Relaxed surfaces of Ti2ZnN (P63/mmc)

Miller indices refer to the conventional cell with roughly a = 3.0 Å, c = 13.3 Å. A slab's termination, or an adsorbate's site, needn't be the most stable one. Unless it was free, the lattice is the bulk crystal's, which may come from another functional.

A (0001) slab with CO added as an adsorbate (CN6OTi12Zn6), relaxed in RPBE with the first 15 atoms held:
26
Lattice="0 5.274 0 -4.5674 2.637 0 0 0 25.9716" pbc="T T F"
Zn -1.522 0.879 6.154
Zn -3.045 3.516 6.154
Zn 0 3.516 6.154
Ti -3.045 1.758 8.334
Ti 0 1.758 8.334
Ti -1.522 4.395 8.334
N 0 0 9.481
N -1.522 2.637 9.481
N -3.045 5.274 9.481
Ti -1.522 0.879 10.609
Ti -3.045 3.516 10.609
Ti 0 3.516 10.609
Zn -3.045 1.758 12.863
Zn 0 1.758 12.863
Zn -1.522 4.395 12.863
Ti -1.496 0.894 15.068
Ti -3.05 3.517 15.152
Ti -0.002 3.511 15.152
N -3.025 5.286 16.21
N -1.524 2.617 16.256
N -0.018 5.283 16.256
Ti -1.537 4.462 17.414
Ti -2.994 6.986 17.414
Ti -0.117 1.691 17.533
C -1.451 0.92 18.751
O -2.587 5.539 19.027

A (0001) slab with CO added as an adsorbate (CN6OTi12Zn6), relaxed in RPBE with the first 15 atoms held:
26
Lattice="0 5.274 0 -4.5674 2.637 0 0 0 25.9716" pbc="T T F"
Zn -1.522 0.879 6.154
Zn -3.045 3.516 6.154
Zn 0 3.516 6.154
Ti -3.045 1.758 8.334
Ti 0 1.758 8.334
Ti -1.522 4.395 8.334
N 0 0 9.481
N -1.522 2.637 9.481
N -3.045 5.274 9.481
Ti -1.522 0.879 10.609
Ti -3.045 3.516 10.609
Ti 0 3.516 10.609
Zn -3.045 1.758 12.863
Zn 0 1.758 12.863
Zn -1.522 4.395 12.863
Ti -3.014 3.514 15.131
Ti -4.55 6.127 15.131
Ti -1.562 0.902 15.157
N 0 0 16.117
N -1.522 2.624 16.295
N -3.034 5.28 16.295
Ti -4.546 4.326 17.382
Ti -1.452 4.411 17.382
Ti -3.14 1.813 17.519
C -4.477 2.585 18.757
O -1.073 0.619 18.926
